Relaxed structures from a DFT study of Hf on Al's site next to O on N's site in AlN (P63mc)

They can include metastable forms and reference structures, such as a clean host or a free molecule. Learned potentials proposed many of the starting structures, and made any amorphous part.

A periodic cell (Al149HfN149O, charge +1, net moment 1 μB), relaxed in HSE06:
300
Lattice="15.5237 0 0 -7.7618 13.4439 0 0 0 14.9044" pbc="T T T"
Al 1.55 9.863 0.008
Al 7.766 9.871 0.001
O 2.816 7.17 1.693
N 6.363 7.23 1.843
N -0.002 1.79 1.893
N 3.091 1.764 1.893
N 6.215 1.769 1.894
N 9.311 1.791 1.896
N 12.416 1.793 1.894
N 4.631 4.377 1.868
N -1.557 4.481 1.892
N 1.547 4.474 1.882
N 7.757 4.48 1.899
N 10.864 4.481 1.896
N -3.109 7.174 1.891
N -0.048 7.175 1.879
N 9.35 7.176 1.892
N 1.586 9.829 1.91
N -4.654 9.861 1.895
N -1.547 9.859 1.895
N 4.664 9.905 1.863
N 7.767 9.875 1.9
N -6.209 12.544 1.894
N -3.103 12.542 1.895
N 0.007 12.533 1.896
N 3.1 12.554 1.895
N 6.213 12.558 1.894
Hf 4.657 6.397 2.446
Al 1.542 0.882 2.483
Al 4.655 0.884 2.482
Al 7.769 0.88 2.483
Al 10.863 0.899 2.483
Al 13.967 0.901 2.482
Al 3.078 3.534 2.485
Al 6.222 3.545 2.484
Al -0.016 3.571 2.478
Al 9.317 3.577 2.483
Al 12.414 3.581 2.481
Al 1.416 6.232 2.465
Al -1.583 6.271 2.481
Al 7.844 6.265 2.491
Al 10.882 6.272 2.485
Al -3.104 8.966 2.48
Al 0.002 8.968 2.483
Al 3.168 8.971 2.528
Al 6.204 9.014 2.498
Al 9.318 8.97 2.483
Al -1.551 11.649 2.483
Al 1.56 11.64 2.485
Al -4.657 11.651 2.482
Al 4.657 11.681 2.479
Al 7.764 11.662 2.484
N 1.583 6.289 4.34
N 1.55 0.897 4.38
N 4.657 0.896 4.38
N 7.764 0.895 4.38
N 10.867 0.898 4.38
N 13.972 0.902 4.379
N 0.007 3.593 4.375
N 3.107 3.583 4.381
N 6.213 3.579 4.381
N 9.314 3.586 4.381
N 12.421 3.587 4.378
N -1.544 6.275 4.378
N 7.771 6.276 4.384
N 10.874 6.273 4.382
N -3.104 8.962 4.378
N 0 8.964 4.381
N 3.09 8.985 4.421
N 6.213 8.969 4.397
N 9.315 8.963 4.382
N -4.658 11.653 4.38
N -1.552 11.652 4.38
N 1.551 11.656 4.382
N 4.658 11.654 4.379
N 7.762 11.657 4.382
N 4.688 6.258 4.478
Al 0 1.795 4.966
Al 3.103 1.783 4.972
Al 6.213 1.782 4.971
Al 9.315 1.792 4.968
Al 12.418 1.794 4.966
Al 4.666 4.438 5.008
Al -1.552 4.481 4.965
Al 1.559 4.483 4.967
Al 7.766 4.478 4.975
Al 10.869 4.481 4.968
Al -3.1 7.173 4.969
Al 0.002 7.178 4.967
Al 3.105 7.202 5.008
Al 6.255 7.194 5.023
Al 9.329 7.175 4.976
Al -4.654 9.861 4.966
Al -1.556 9.861 4.967
Al 1.536 9.877 4.985
Al 4.66 9.872 4.989
Al 7.772 9.87 4.975
Al -6.208 12.549 4.969
Al -3.105 12.546 4.967
Al -0.002 12.549 4.968
Al 3.104 12.551 4.969
Al 6.211 12.554 4.968
N 0.001 1.796 6.862
N 3.104 1.794 6.867
N 6.21 1.793 6.867
N 9.313 1.793 6.864
N 12.418 1.794 6.862
N -1.552 4.482 6.86
N 1.556 4.49 6.863
N 4.659 4.474 6.89
N 7.76 4.483 6.872
N 10.866 4.482 6.864
N -3.102 7.171 6.863
N 0.009 7.168 6.861
N 3.104 7.173 6.887
N 6.22 7.175 6.899
N 9.316 7.171 6.87
N -4.656 9.86 6.863
N -1.553 9.859 6.863
N 1.548 9.863 6.88
N 4.659 9.861 6.882
N 7.764 9.862 6.872
N -6.209 12.549 6.865
N -3.105 12.548 6.864
N -0.002 12.549 6.865
N 3.104 12.549 6.865
N 6.209 12.55 6.865
Al 13.971 0.9 7.449
Al -0.002 3.586 7.447
Al 12.419 3.585 7.449
Al -1.552 6.273 7.447
Al 1.551 0.896 7.451
Al 4.657 0.895 7.453
Al 7.763 0.896 7.453
Al 10.866 0.899 7.45
Al 3.102 3.581 7.464
Al 6.215 3.579 7.468
Al 9.317 3.584 7.452
Al 1.551 6.275 7.47
Al 4.661 6.272 7.467
Al 7.772 6.272 7.472
Al 10.871 6.273 7.452
Al -3.105 8.964 7.451
Al -0.004 8.965 7.454
Al 3.101 8.972 7.467
Al 6.215 8.973 7.472
Al 9.318 8.966 7.454
Al -4.657 11.652 7.451
Al -1.553 11.652 7.451
Al 1.55 11.658 7.456
Al 4.657 11.66 7.456
Al 7.763 11.656 7.452
N 1.551 0.897 9.347
N 4.657 0.896 9.349
N 7.761 0.897 9.35
N 10.865 0.898 9.347
N 13.97 0.898 9.345
N -0.003 3.585 9.342
N 9.314 3.585 9.348
N 12.417 3.585 9.345
N -1.554 6.273 9.343
N 10.866 6.273 9.347
N -3.106 8.964 9.347
N -0.004 8.963 9.348
N 9.315 8.964 9.35
N -4.658 11.652 9.348
N -1.553 11.652 9.348
N 7.761 11.654 9.348
N 3.104 3.585 9.359
N 6.208 3.585 9.363
N 1.552 6.275 9.365
N 4.656 6.275 9.367
N 7.762 6.274 9.366
N 3.103 8.961 9.365
N 6.21 8.964 9.366
N 1.551 11.655 9.351
N 4.655 11.656 9.351
Al -0.003 1.791 9.93
Al 3.103 1.787 9.934
Al 6.209 1.788 9.938
Al 9.313 1.792 9.935
Al 12.417 1.793 9.932
Al -1.556 4.48 9.929
Al 1.546 4.474 9.932
Al 4.656 4.48 9.946
Al 7.765 4.477 9.94
Al 10.866 4.481 9.933
Al -3.107 7.172 9.93
Al -0.01 7.174 9.931
Al 3.105 7.17 9.95
Al 6.21 7.171 9.948
Al 9.319 7.174 9.936
Al -4.657 9.861 9.935
Al -1.556 9.861 9.935
Al 1.545 9.864 9.932
Al 4.657 9.867 9.935
Al 7.767 9.864 9.936
Al -6.209 12.548 9.933
Al -3.106 12.547 9.934
Al -0.003 12.549 9.936
Al 3.102 12.552 9.934
Al 6.21 12.552 9.932
N -0.004 1.789 11.827
N 3.103 1.788 11.83
N 6.207 1.789 11.835
N 9.311 1.792 11.832
N 12.416 1.792 11.829
N -1.558 4.48 11.826
N 1.543 4.47 11.824
N 7.762 4.477 11.835
N 10.863 4.481 11.83
N -3.11 7.172 11.827
N -0.015 7.175 11.825
N 9.316 7.174 11.831
N -4.658 9.86 11.833
N -1.556 9.86 11.833
N 1.545 9.862 11.829
N 4.656 9.866 11.831
N 7.766 9.863 11.831
N -6.21 12.547 11.83
N -3.106 12.547 11.832
N -0.003 12.547 11.834
N 3.099 12.55 11.831
N 6.21 12.55 11.828
N 4.654 4.485 11.856
N 3.101 7.166 11.868
N 6.205 7.168 11.858
Al 1.548 0.893 12.414
Al 4.655 0.892 12.418
Al 7.762 0.894 12.418
Al 10.864 0.897 12.417
Al 13.967 0.896 12.414
Al -0.013 3.577 12.411
Al 3.093 3.575 12.408
Al 6.215 3.577 12.416
Al 9.316 3.582 12.419
Al 12.414 3.583 12.414
Al -1.566 6.271 12.409
Al 1.52 6.259 12.382
Al 4.66 6.271 12.433
Al 7.775 6.268 12.407
Al 10.866 6.273 12.413
Al -3.107 8.964 12.416
Al -0.006 8.967 12.415
Al 3.1 8.984 12.398
Al 6.212 8.978 12.406
Al 9.316 8.966 12.419
Al -4.658 11.652 12.417
Al -1.555 11.652 12.418
Al 1.549 11.654 12.419
Al 4.656 11.664 12.41
Al 7.762 11.656 12.416
N 1.545 0.893 14.311
N 4.654 0.895 14.317
N 7.762 0.892 14.316
N 10.863 0.897 14.314
N 13.966 0.897 14.312
N -0.015 3.576 14.31
N 3.087 3.575 14.304
N 6.212 3.58 14.314
N 9.312 3.583 14.318
N 12.412 3.582 14.313
N -1.57 6.268 14.306
N 1.503 6.251 14.276
N 7.778 6.266 14.302
N 10.866 6.271 14.31
N -3.106 8.963 14.315
N 0.002 8.963 14.317
N 3.102 8.974 14.302
N 6.211 8.981 14.301
N 9.312 8.964 14.319
N 1.552 11.647 14.32
N -4.659 11.652 14.315
N -1.553 11.651 14.316
N 4.654 11.664 14.304
N 7.76 11.656 14.314
N 4.643 6.285 14.402
Al 3.025 7.18 14.735
Al 6.262 7.2 14.842
Al -0.007 1.785 14.897
Al 3.097 1.778 14.898
Al 6.211 1.78 14.901
Al 9.313 1.79 14.902
Al 12.414 1.791 14.899
Al 4.647 4.433 14.879
Al -1.564 4.477 14.895
Al 1.533 4.463 14.878
Al 7.765 4.477 14.899
Al 10.864 4.48 14.9
Al -3.113 7.171 14.897
Al -0.035 7.171 14.881
Al 9.327 7.173 14.898
Al -4.657 9.861 14.902
Al -1.555 9.861 14.901
Al 4.66 9.88 14.881
Al -6.211 12.546 14.9
Al -3.106 12.544 14.902
Al -0.001 12.544 14.903
Al 3.102 12.552 14.9
Al 6.208 12.552 14.899

A periodic cell (Al149HfN149O), relaxed in HSE06:
300
Lattice="15.5237 0 0 -7.7618 13.4439 0 0 0 14.9044" pbc="T T T"
Al 0.004 1.795 0
Al 9.32 1.785 -0.001
Al 12.422 1.79 0.004
Al -1.542 4.483 0.004
Al 1.573 4.508 0.008
Al 10.875 4.479 -0.001
Al -3.092 7.17 -0.001
Al 4.644 9.827 0.008
Al -4.652 9.859 0
Al -1.545 9.854 0.005
Al -6.208 12.546 0
Al -3.103 12.542 0
Al 0.006 12.536 -0.001
Al 3.108 12.537 0.004
Al 6.21 12.542 0
N 4.649 4.343 1.82
N 6.324 7.246 1.82
N 0.001 1.792 1.9
N 3.091 1.768 1.892
N 6.217 1.769 1.892
N 9.314 1.791 1.899
N 12.418 1.792 1.902
N -1.552 4.484 1.907
N 1.559 4.507 1.926
N 7.759 4.483 1.884
N 10.868 4.482 1.899
N -3.107 7.174 1.897
N -0.016 7.173 1.906
N 9.338 7.175 1.892
N 4.638 9.84 1.926
N -4.654 9.862 1.898
N -1.551 9.858 1.906
N 1.542 9.87 1.906
N 7.776 9.882 1.892
N -6.208 12.547 1.899
N -3.106 12.543 1.898
N -0.005 12.547 1.897
N 3.103 12.545 1.907
N 6.21 12.547 1.9
Hf 4.568 6.325 2.238
Al 1.544 0.885 2.489
Al 4.655 0.888 2.481
Al 7.765 0.889 2.486
Al 10.866 0.897 2.489
Al 13.969 0.897 2.487
Al 3.076 3.537 2.493
Al 6.229 3.549 2.478
Al -0.009 3.577 2.498
Al 9.316 3.583 2.48
Al 12.418 3.584 2.489
Al -1.574 6.276 2.494
Al 7.802 6.274 2.478
Al 10.874 6.274 2.486
Al -3.106 8.965 2.487
Al -0.005 8.965 2.505
Al 6.237 9.011 2.493
Al 9.32 8.968 2.481
Al -4.658 11.651 2.486
Al -1.555 11.651 2.487
Al 1.539 11.668 2.494
Al 4.659 11.662 2.498
Al 7.767 11.664 2.489
Al 1.414 6.248 2.64
Al 3.057 9.094 2.64
O 2.822 7.333 2.85
N 1.547 0.894 4.387
N 4.652 0.897 4.379
N 7.753 0.908 4.383
N 10.861 0.903 4.386
N 13.966 0.899 4.383
N -0.021 3.563 4.392
N 3.091 3.582 4.386
N 6.196 3.589 4.371
N 9.304 3.59 4.377
N 12.409 3.586 4.386
N -1.589 6.276 4.391
N 4.641 6.283 4.409
N 7.752 6.283 4.371
N 10.852 6.275 4.383
N -3.112 8.965 4.386
N -0.004 8.964 4.406
N 6.205 8.975 4.386
N 9.31 8.966 4.379
N -4.661 11.653 4.384
N -1.558 11.656 4.386
N 1.532 11.682 4.391
N 4.665 11.68 4.392
N 7.76 11.657 4.387
N 1.417 6.203 4.525
N 3.098 9.115 4.525
Al 3.029 7.214 4.86
Al -0.01 1.782 4.978
Al 3.101 1.787 4.974
Al 6.2 1.798 4.968
Al 9.308 1.798 4.969
Al 12.414 1.795 4.973
Al 1.52 4.44 5.026
Al -1.563 4.482 4.977
Al 4.644 4.492 4.974
Al 7.751 4.487 4.96
Al 10.858 4.483 4.969
Al -3.128 7.174 4.978
Al -0.064 7.174 5.035
Al 6.193 7.176 4.974
Al 9.305 7.175 4.968
Al -4.662 9.862 4.971
Al -1.563 9.865 4.978
Al 1.516 9.911 5.034
Al 4.677 9.907 5.026
Al 7.764 9.864 4.974
Al -6.21 12.548 4.975
Al -3.11 12.549 4.971
Al -0.015 12.565 4.978
Al 3.099 12.556 4.977
Al 6.213 12.561 4.978
N 3.081 7.184 6.831
N -0.006 1.788 6.874
N 3.101 1.787 6.869
N 6.204 1.796 6.864
N 9.31 1.796 6.866
N 12.416 1.794 6.871
N -1.56 4.482 6.875
N 1.543 4.457 6.908
N 4.648 4.479 6.868
N 7.756 4.484 6.857
N 10.861 4.483 6.866
N -3.119 7.173 6.874
N -0.036 7.185 6.915
N 6.207 7.179 6.868
N 9.308 7.173 6.864
N -4.662 9.861 6.867
N -1.566 9.867 6.874
N 1.521 9.882 6.915
N 4.673 9.879 6.908
N 7.764 9.864 6.869
N -6.212 12.548 6.871
N -3.11 12.55 6.867
N -0.01 12.558 6.874
N 3.1 12.553 6.875
N 6.21 12.555 6.874
Al 6.204 3.589 7.447
Al 9.309 3.588 7.449
Al 1.544 6.279 7.429
Al 4.63 6.289 7.417
Al 7.755 6.276 7.447
Al 3.095 8.966 7.429
Al 1.547 0.896 7.458
Al 4.654 0.896 7.453
Al 7.757 0.903 7.455
Al 10.862 0.901 7.458
Al 13.967 0.898 7.464
Al -0.014 3.577 7.472
Al 3.102 3.577 7.462
Al 12.412 3.586 7.458
Al -1.573 6.271 7.475
Al 10.857 6.274 7.455
Al -3.113 8.965 7.46
Al -0.021 8.974 7.483
Al 6.215 8.968 7.462
Al 9.313 8.965 7.453
Al -4.66 11.653 7.456
Al -1.559 11.656 7.46
Al 1.544 11.67 7.475
Al 4.656 11.667 7.472
Al 7.759 11.655 7.458
N 4.657 0.893 9.349
N 6.214 3.581 9.341
N 9.316 3.584 9.346
N 1.549 6.274 9.339
N 4.657 6.273 9.331
N 7.767 6.271 9.341
N 3.102 8.965 9.339
N 9.316 8.964 9.349
N 1.549 0.895 9.355
N 7.762 0.897 9.351
N 10.866 0.899 9.356
N 13.969 0.897 9.361
N -0.011 3.58 9.362
N 3.104 3.576 9.352
N 12.416 3.584 9.356
N -1.562 6.268 9.366
N 10.866 6.273 9.351
N -3.107 8.963 9.357
N -0.01 8.968 9.369
N 6.217 8.967 9.352
N -4.658 11.651 9.353
N -1.554 11.652 9.357
N 1.552 11.662 9.366
N 4.656 11.663 9.362
N 7.76 11.654 9.355
Al -0.002 1.792 9.947
Al 3.104 1.786 9.936
Al 6.209 1.789 9.931
Al 9.314 1.793 9.938
Al 12.417 1.793 9.944
Al -1.557 4.478 9.95
Al 1.549 4.482 9.92
Al 4.658 4.477 9.912
Al 7.765 4.479 9.924
Al 10.866 4.481 9.938
Al -3.108 7.171 9.945
Al -0.002 7.169 9.93
Al 3.104 7.17 9.914
Al 6.213 7.171 9.912
Al 9.317 7.171 9.931
Al -4.657 9.859 9.94
Al -1.557 9.861 9.949
Al 1.551 9.861 9.93
Al 4.655 9.861 9.92
Al 7.767 9.862 9.936
Al -6.21 12.547 9.939
Al -3.106 12.547 9.94
Al -0.002 12.549 9.945
Al 6.209 12.549 9.947
Al 3.105 12.552 9.95
N 0.001 1.792 11.845
N 3.106 1.78 11.83
N 6.215 1.778 11.826
N 9.318 1.788 11.836
N 12.42 1.791 11.842
N -1.549 4.479 11.846
N 1.552 4.477 11.816
N 4.663 4.456 11.806
N 7.772 4.475 11.82
N 10.872 4.479 11.836
N -3.099 7.17 11.841
N 0.002 7.171 11.826
N 3.122 7.16 11.817
N 6.234 7.176 11.806
N 9.329 7.172 11.826
N -4.653 9.859 11.837
N -1.552 9.858 11.844
N 1.552 9.856 11.826
N 4.66 9.86 11.816
N 7.773 9.864 11.83
N -6.207 12.546 11.835
N -3.103 12.543 11.837
N 0.002 12.542 11.841
N 3.108 12.545 11.846
N 6.21 12.546 11.845
Al 1.553 0.892 12.421
Al 4.66 0.891 12.417
Al 7.767 0.889 12.419
Al 10.87 0.892 12.427
Al 13.972 0.895 12.428
Al 0.008 3.588 12.429
Al 3.098 3.576 12.391
Al 6.223 3.571 12.394
Al 9.322 3.58 12.417
Al 12.423 3.584 12.427
Al -1.543 6.274 12.424
Al 1.557 6.271 12.394
Al 4.691 6.254 12.356
Al 7.781 6.268 12.394
Al 10.875 6.272 12.419
Al -3.102 8.962 12.426
Al 0.005 8.959 12.419
Al 3.109 8.96 12.394
Al 6.213 8.972 12.391
Al 9.319 8.962 12.417
Al -1.551 11.648 12.426
Al 1.556 11.642 12.424
Al 4.658 11.642 12.429
Al -4.656 11.65 12.422
Al 7.765 11.653 12.421
N 4.773 6.206 14.231
N 1.551 0.891 14.317
N 4.66 0.891 14.317
N 7.773 0.882 14.316
N 10.873 0.889 14.325
N 13.974 0.894 14.325
N 6.241 3.549 14.289
N 0.016 3.592 14.333
N 3.093 3.568 14.29
N 9.327 3.577 14.316
N 12.428 3.583 14.325
N -1.539 6.275 14.324
N 1.559 6.275 14.279
N 7.808 6.264 14.289
N 10.884 6.27 14.316
N -3.1 8.962 14.323
N 0.006 8.959 14.323
N 3.107 8.956 14.279
N 6.218 8.98 14.29
N 9.32 8.963 14.317
N -1.55 11.647 14.323
N 1.558 11.639 14.324
N 4.659 11.633 14.333
N -4.656 11.65 14.32
N 7.766 11.655 14.317
Al 4.673 4.418 14.808
Al 3.186 7.123 14.824
Al 6.272 7.187 14.808
Al 3.101 1.782 14.895
Al 6.222 1.771 14.898
Al 7.773 4.475 14.884
Al 0.023 7.165 14.902
Al 9.339 7.17 14.898
Al 1.568 9.84 14.902
Al 7.769 9.866 14.895

A periodic cell (Al149HfN149O, charge -1, net moment 1 μB), relaxed in HSE06:
300
Lattice="15.5237 0 0 -7.7618 13.4439 0 0 0 14.9044" pbc="T T T"
Al -0.009 1.782 0
Al 6.203 1.8 0.003
Al 9.31 1.79 0.006
Al 12.415 1.788 0.002
Al 4.62 4.532 0.024
Al 7.747 4.484 0.005
Al 10.86 4.481 0.002
Al -3.119 7.168 0
Al 9.305 7.169 0.001
Al 1.578 9.801 0.024
Al -4.661 9.859 0.004
Al 7.754 9.855 0.005
Al -6.211 12.545 0.004
Al -3.105 12.548 0.004
Al 0.003 12.539 0.003
Al 3.099 12.534 0.005
Al 6.204 12.54 0.001
N 1.541 4.311 1.835
N -0.153 7.246 1.835
N -0.016 1.761 1.897
N 3.117 1.759 1.896
N 6.212 1.783 1.902
N 9.314 1.793 1.905
N 12.416 1.79 1.901
N -1.558 4.478 1.892
N 4.671 4.466 1.938
N 7.763 4.479 1.909
N 10.863 4.48 1.901
N -3.14 7.172 1.897
N 6.215 7.166 1.898
N 9.309 7.172 1.899
N -4.666 9.86 1.901
N -1.576 9.887 1.896
N 1.546 9.879 1.938
N 4.656 9.866 1.898
N 7.753 9.854 1.906
N -6.213 12.539 1.901
N -3.11 12.545 1.902
N 3.104 12.55 1.909
N 6.208 12.542 1.899
N -0.007 12.555 1.902
Hf 1.708 6.364 2.178
Al 1.55 0.888 2.482
Al 4.664 0.885 2.491
Al 7.762 0.897 2.489
Al 10.866 0.898 2.491
Al 13.964 0.885 2.488
Al -0.021 3.55 2.486
Al 3.12 3.539 2.488
Al 6.224 3.565 2.504
Al 9.315 3.584 2.491
Al 12.416 3.584 2.483
Al -1.594 6.274 2.486
Al 7.771 6.273 2.492
Al 10.853 6.273 2.488
Al -3.113 8.964 2.482
Al -0.033 8.999 2.488
Al 6.198 8.956 2.499
Al 9.308 8.962 2.487
Al 7.758 11.647 2.487
Al -4.66 11.65 2.487
Al -1.559 11.663 2.491
Al 1.542 11.674 2.504
Al 4.661 11.659 2.492
Al 4.755 6.234 2.596
Al 3.119 9.068 2.596
O 3.394 7.337 2.928
N 1.554 0.893 4.382
N 4.661 0.891 4.391
N 7.766 0.899 4.387
N 10.87 0.904 4.389
N 13.976 0.904 4.386
N 0.002 3.582 4.382
N 3.116 3.574 4.388
N 6.236 3.553 4.399
N 9.323 3.585 4.389
N 12.424 3.588 4.382
N -1.554 6.278 4.382
N 1.556 6.276 4.413
N 7.798 6.273 4.389
N 10.876 6.274 4.386
N -3.107 8.965 4.382
N -0.004 8.978 4.388
N 6.207 8.962 4.401
N 9.317 8.964 4.386
N -4.657 11.652 4.386
N -1.555 11.658 4.391
N 1.538 11.691 4.399
N 4.675 11.683 4.389
N 7.764 11.653 4.386
N 4.797 6.187 4.515
N 3.099 9.128 4.515
Al 3.171 7.208 4.846
Al 0.005 1.797 4.97
Al 3.105 1.787 4.973
Al 6.218 1.779 4.982
Al 9.317 1.794 4.975
Al 12.423 1.798 4.971
Al 4.687 4.434 5.016
Al -1.544 4.486 4.965
Al 1.562 4.498 4.958
Al 7.77 4.48 4.977
Al 10.873 4.483 4.971
Al -3.098 7.173 4.97
Al 0.019 7.171 4.958
Al 6.262 7.165 5.02
Al 9.333 7.172 4.977
Al -4.657 9.86 4.971
Al -1.557 9.862 4.973
Al 1.526 9.909 5.016
Al 4.679 9.907 5.02
Al 7.765 9.861 4.973
Al -6.208 12.548 4.971
Al -3.107 12.546 4.977
Al -0.008 12.562 4.982
Al 3.108 12.556 4.977
Al 6.22 12.563 4.977
N 3.128 7.184 6.825
N 0.004 1.793 6.868
N 3.106 1.783 6.87
N 6.214 1.785 6.879
N 9.316 1.794 6.875
N 12.422 1.796 6.87
N -1.55 4.483 6.863
N 1.559 4.474 6.863
N 4.665 4.452 6.904
N 7.769 4.481 6.875
N 10.871 4.482 6.87
N -3.102 7.173 6.868
N -0.003 7.18 6.863
N 6.245 7.184 6.906
N 9.327 7.173 6.874
N -4.656 9.861 6.869
N -1.56 9.865 6.87
N 1.531 9.881 6.904
N 4.686 9.883 6.906
N 7.774 9.866 6.871
N -6.207 12.548 6.869
N -3.106 12.547 6.874
N -0.004 12.556 6.879
N 3.108 12.554 6.875
N 6.218 12.557 6.874
Al 0.007 3.59 7.445
Al -1.545 6.277 7.445
Al 1.576 6.287 7.401
Al 4.662 6.277 7.416
Al 3.11 8.966 7.416
Al 1.554 0.895 7.454
Al 4.659 0.895 7.46
Al 7.765 0.898 7.468
Al 10.87 0.901 7.46
Al 13.976 0.903 7.457
Al 3.103 3.577 7.457
Al 6.221 3.577 7.469
Al 9.319 3.586 7.46
Al 12.424 3.588 7.453
Al 7.78 6.271 7.47
Al 10.874 6.274 7.457
Al -3.105 8.964 7.454
Al -0.008 8.965 7.457
Al 6.226 8.972 7.472
Al 9.319 8.964 7.459
Al -4.657 11.652 7.457
Al -1.552 11.654 7.46
Al 1.551 11.666 7.469
Al 4.664 11.668 7.47
Al 7.766 11.655 7.458
N -0.004 3.583 9.342
N 3.103 3.576 9.348
N -1.556 6.272 9.342
N 1.552 6.274 9.317
N 4.662 6.274 9.329
N -0.008 8.966 9.348
N 3.107 8.967 9.329
N 1.552 0.893 9.35
N 4.66 0.896 9.357
N 7.764 0.898 9.364
N 10.867 0.9 9.358
N 13.971 0.898 9.354
N 6.221 3.579 9.359
N 9.317 3.584 9.358
N 12.417 3.584 9.35
N 7.774 6.268 9.361
N 10.868 6.273 9.354
N -3.107 8.964 9.35
N 6.221 8.97 9.358
N 9.317 8.963 9.356
N -4.657 11.652 9.355
N -1.552 11.655 9.357
N 1.553 11.664 9.359
N 4.658 11.665 9.361
N 7.764 11.654 9.356
Al 0.001 1.793 9.934
Al 3.105 1.79 9.937
Al 6.211 1.794 9.95
Al 9.316 1.794 9.947
Al 12.419 1.794 9.941
Al -1.552 4.481 9.928
Al 1.553 4.484 9.913
Al 4.659 4.482 9.915
Al 7.765 4.479 9.95
Al 10.868 4.481 9.941
Al -3.104 7.171 9.934
Al 0.002 7.17 9.913
Al 3.104 7.17 9.905
Al 6.212 7.171 9.92
Al 9.317 7.171 9.945
Al -4.657 9.859 9.942
Al -1.555 9.86 9.937
Al 1.554 9.861 9.915
Al 4.659 9.861 9.92
Al 7.766 9.861 9.946
Al -6.209 12.548 9.942
Al -3.104 12.548 9.942
Al 0.001 12.548 9.95
Al 3.104 12.551 9.95
Al 6.211 12.55 9.945
N -0.003 1.784 11.828
N 3.104 1.784 11.83
N 6.209 1.794 11.846
N 9.314 1.792 11.844
N 12.416 1.79 11.839
N -1.559 4.478 11.823
N 1.549 4.466 11.807
N 4.658 4.477 11.806
N 7.759 4.48 11.846
N 10.863 4.48 11.839
N -3.114 7.172 11.828
N -0.015 7.175 11.807
N 3.09 7.162 11.802
N 6.216 7.176 11.81
N 9.312 7.171 11.84
N -4.659 9.859 11.839
N -1.56 9.863 11.83
N 1.549 9.862 11.806
N 4.665 9.862 11.81
N 7.765 9.861 11.841
N -6.21 12.546 11.839
N -3.106 12.547 11.837
N 0.001 12.547 11.846
N 3.102 12.546 11.846
N 6.209 12.546 11.84
Al 1.551 0.896 12.422
Al 4.656 0.895 12.425
Al 7.761 0.896 12.431
Al 10.864 0.892 12.43
Al 13.969 0.893 12.423
Al -0.005 3.58 12.405
Al 3.112 3.584 12.397
Al 6.197 3.593 12.435
Al 9.31 3.585 12.43
Al 12.416 3.584 12.423
Al -1.56 6.272 12.405
Al 1.531 6.261 12.388
Al 4.657 6.276 12.383
Al 7.753 6.277 12.423
Al 10.863 6.274 12.423
Al -3.106 8.962 12.422
Al 0.002 8.97 12.397
Al 3.106 8.962 12.382
Al 6.206 8.961 12.413
Al 9.313 8.963 12.427
Al 1.553 11.637 12.435
Al 4.655 11.643 12.423
Al -4.657 11.651 12.425
Al -1.554 11.652 12.425
Al 7.761 11.65 12.427
N 4.677 6.281 14.247
N 3.121 8.977 14.247
N 1.55 0.892 14.32
N 4.658 0.891 14.319
N 7.759 0.895 14.327
N 10.861 0.89 14.327
N 13.963 0.887 14.318
N -0.022 3.558 14.295
N 3.122 3.567 14.289
N 6.188 3.596 14.335
N 9.306 3.584 14.327
N 12.41 3.58 14.32
N 1.45 6.215 14.26
N -1.587 6.269 14.295
N 7.757 6.276 14.321
N 10.854 6.272 14.318
N -3.109 8.963 14.32
N -0.007 8.986 14.289
N 6.21 8.963 14.315
N 9.312 8.963 14.324
N 1.551 11.628 14.335
N 4.656 11.647 14.321
N 7.761 11.649 14.324
N -4.658 11.651 14.322
N -1.557 11.656 14.319
Al 1.559 4.431 14.85
Al -0.04 7.201 14.85
Al 3.109 1.788 14.901
Al -1.553 4.481 14.892
Al 3.058 7.144 14.883
Al 6.188 7.166 14.893
Al 4.643 9.843 14.893
Al -1.554 9.865 14.901
